Relaxed surfaces of BiIn4Te3 (I4/mmm)

Miller indices refer to the conventional cell with roughly a = 6.3 Å, c = 12.5 Å. A slab's termination, or an adsorbate's site, needn't be the most stable one. Unless it was free, the lattice is the bulk crystal's, which may come from another functional.

A (001) slab with In2Te2 beyond the crystal's formula (Bi2In10Te8), relaxed in r2SCAN+rVV10:
20
Lattice="6.1926 0 0 0 6.1926 0 0 0 26.8517" pbc="T T F"
Te 3.096 0 6.977
Te 0 3.096 6.977
In 0 0 7.228
In 3.096 3.096 7.397
Te 0 0 10.244
In 3.096 0 10.176
In 0 3.096 10.176
Bi 3.096 3.096 10.423
In 0 0 13.32
Te 3.096 0 13.426
Te 0 3.096 13.426
In 3.096 3.096 13.532
Bi 0 0 16.429
Te 3.096 3.096 16.608
In 3.096 0 16.676
In 0 3.096 16.676
In 0 0 19.455
In 3.096 3.096 19.623
Te 3.096 0 19.875
Te 0 3.096 19.875

A (001) slab with BiIn2Te beyond the crystal's formula (Bi3In10Te7), relaxed in r2SCAN+rVV10:
20
Lattice="6.1926 0 0 0 6.1926 0 0 0 26.8406" pbc="T T F"
Bi 0 0 7.106
Te 3.096 3.096 7.287
In 3.096 0 7.365
In 0 3.096 7.365
In 0 0 10.182
In 3.096 3.096 10.298
Te 3.096 0 10.358
Te 0 3.096 10.358
Te 0 0 13.42
In 3.096 0 13.42
In 0 3.096 13.42
Bi 3.096 3.096 13.42
Te 3.096 0 16.482
Te 0 3.096 16.482
In 3.096 3.096 16.543
In 0 0 16.659
In 3.096 0 19.476
In 0 3.096 19.476
Te 3.096 3.096 19.554
Bi 0 0 19.735

A (001) slab with Bi2In4 beyond the crystal's formula (Bi6In20Te12), relaxed in r2SCAN+rVV10:
38
Lattice="8.7577 0 0 0 8.7577 0 0 0 26.8406" pbc="T T F"
Bi 0 0 6.877
Bi 4.379 4.379 6.877
In 2.176 2.203 7.293
In 6.582 2.203 7.293
Te 0 4.379 7.348
In 2.176 6.554 7.293
In 6.582 6.554 7.293
In 0 0 9.992
In 4.379 4.379 9.992
In 4.379 0 10.324
Te 2.171 2.208 10.308
Te 6.587 2.208 10.308
In 0 4.379 10.324
Te 2.171 6.55 10.308
Te 6.587 6.55 10.308
Te 0 0 13.42
Bi 4.379 0 13.42
In 2.193 2.186 13.42
In 6.565 2.186 13.42
Bi 0 4.379 13.42
Te 4.379 4.379 13.42
In 2.193 6.572 13.42
In 6.565 6.572 13.42
In 4.379 0 16.516
Te 2.171 2.208 16.533
Te 6.587 2.208 16.533
In 0 4.379 16.516
Te 2.171 6.55 16.533
Te 6.587 6.55 16.533
In 0 0 16.849
In 4.379 4.379 16.849
In 2.176 2.203 19.547
In 6.582 2.203 19.547
Te 0 4.379 19.492
In 2.176 6.554 19.547
In 6.582 6.554 19.547
Bi 0 0 19.964
Bi 4.379 4.379 19.964
